Relaxed point defects in Li8Hf7N12 (C2/m)

Each is one defect in a periodic cell, named by the atoms that it adds and removes. Nearby atoms may have rearranged, and its site needn't be the most stable one. Unless it was free, the lattice is the bulk crystal's, which may come from another functional.

One N vacancy (Hf28Li32N47), relaxed in r2SCAN:
107
Lattice="-11.1395 0 0.0001 27.8488 9.6474 -0.0002 -14.8523 0 -10.5855" pbc="T T T"
Li -6.502 3.22 -10.579
Li -0.932 6.428 -10.579
N -19.406 0 -9.203
N -13.813 0 -9.176
N -16.757 1.53 -9.204
N -11.197 1.512 -9.173
N -13.971 3.291 -9.202
N -8.402 3.295 -9.207
N -5.478 4.823 -9.208
N 0.091 4.824 -9.208
N -2.832 6.353 -9.207
N 2.738 6.357 -9.202
N -0.048 8.117 -9.204
N 5.513 8.136 -9.173
Hf -21.217 0 -8.125
Hf -13.064 1.724 -8.121
Hf 3.646 7.923 -8.121
Hf -15.748 0 -8.009
Hf -7.408 1.626 -7.998
Hf -10.23 3.186 -8.007
Hf -4.668 3.224 -8
Hf -7.423 4.797 -8.002
Hf -1.853 4.85 -8.002
Hf 0.901 6.424 -8
Hf 6.48 6.462 -8.007
Hf 9.302 8.021 -7.998
N -17.629 0 -6.773
N -14.839 1.612 -6.815
N -9.286 1.597 -6.815
N -6.498 3.215 -6.797
N -0.936 3.204 -6.816
N -3.713 4.829 -6.774
N 1.857 4.819 -6.774
N -0.928 6.433 -6.798
N 4.634 6.443 -6.816
N 13.01 8.035 -6.815
N 7.423 8.051 -6.816
Li -13.939 0 -5.936
Li -8.354 0 -5.933
Li -11.128 1.624 -5.929
Li -5.561 1.588 -5.91
Li -8.377 3.217 -5.911
Li -2.786 3.217 -5.929
Li 0.01 4.808 -5.917
Li 5.58 4.84 -5.917
Li 2.784 6.43 -5.929
Li 8.332 6.43 -5.911
Li 5.581 8.023 -5.929
Li 11.149 8.059 -5.91
Li -12.081 0 -4.562
Li -6.521 0 -4.641
Li -9.278 1.579 -4.639
Li -3.692 1.596 -4.643
Li -6.492 3.227 -4.647
Li -0.928 3.22 -4.642
Li -3.726 4.819 -4.645
Li 1.844 4.828 -4.645
Li 4.641 6.427 -4.642
Li 10.217 6.42 -4.647
Li 7.431 8.069 -4.639
Li 13.017 8.051 -4.643
N -13.924 0 -3.793
N -8.359 0 -3.784
N -11.144 1.605 -3.763
N -5.57 1.61 -3.764
N -2.786 3.215 -3.754
N 2.783 3.213 -3.765
N -0.006 4.824 -3.794
N 5.563 4.823 -3.794
N 2.784 6.433 -3.754
N 8.353 6.435 -3.765
N 11.139 8.037 -3.764
N 16.705 8.043 -3.763
Hf -4.654 0 -2.56
Hf -7.417 1.62 -2.559
Hf -1.848 1.628 -2.552
Hf -4.632 3.202 -2.566
Hf 0.939 3.202 -2.562
Hf 3.698 4.823 -2.563
Hf 9.268 4.824 -2.563
Hf 6.509 6.446 -2.562
Hf 12.078 6.445 -2.567
Hf 9.292 8.028 -2.559
Hf 14.862 8.019 -2.552
Hf -10.222 0 -2.543
N -6.592 0 -1.351
N -3.668 1.526 -1.355
N 1.907 1.529 -1.352
N -0.878 3.296 -1.358
N 4.691 3.298 -1.355
N 1.76 4.819 -1.356
N 7.33 4.828 -1.356
N 10.261 6.35 -1.355
N 15.831 6.352 -1.358
N 13.041 8.122 -1.356
N 18.616 8.119 -1.352
N -12.163 0 -1.346
Hf -8.351 0 0
Hf -2.766 0 -0.002
Li -5.525 1.642 -0.032
Li -0.049 1.63 -0.026
Li 2.789 3.269 -0.031
Hf 5.559 4.804 -0.006
Hf 11.129 4.843 -0.006
Li 8.358 6.378 -0.031
Li 16.66 8.017 -0.026
Li 22.323 8.005 -0.032
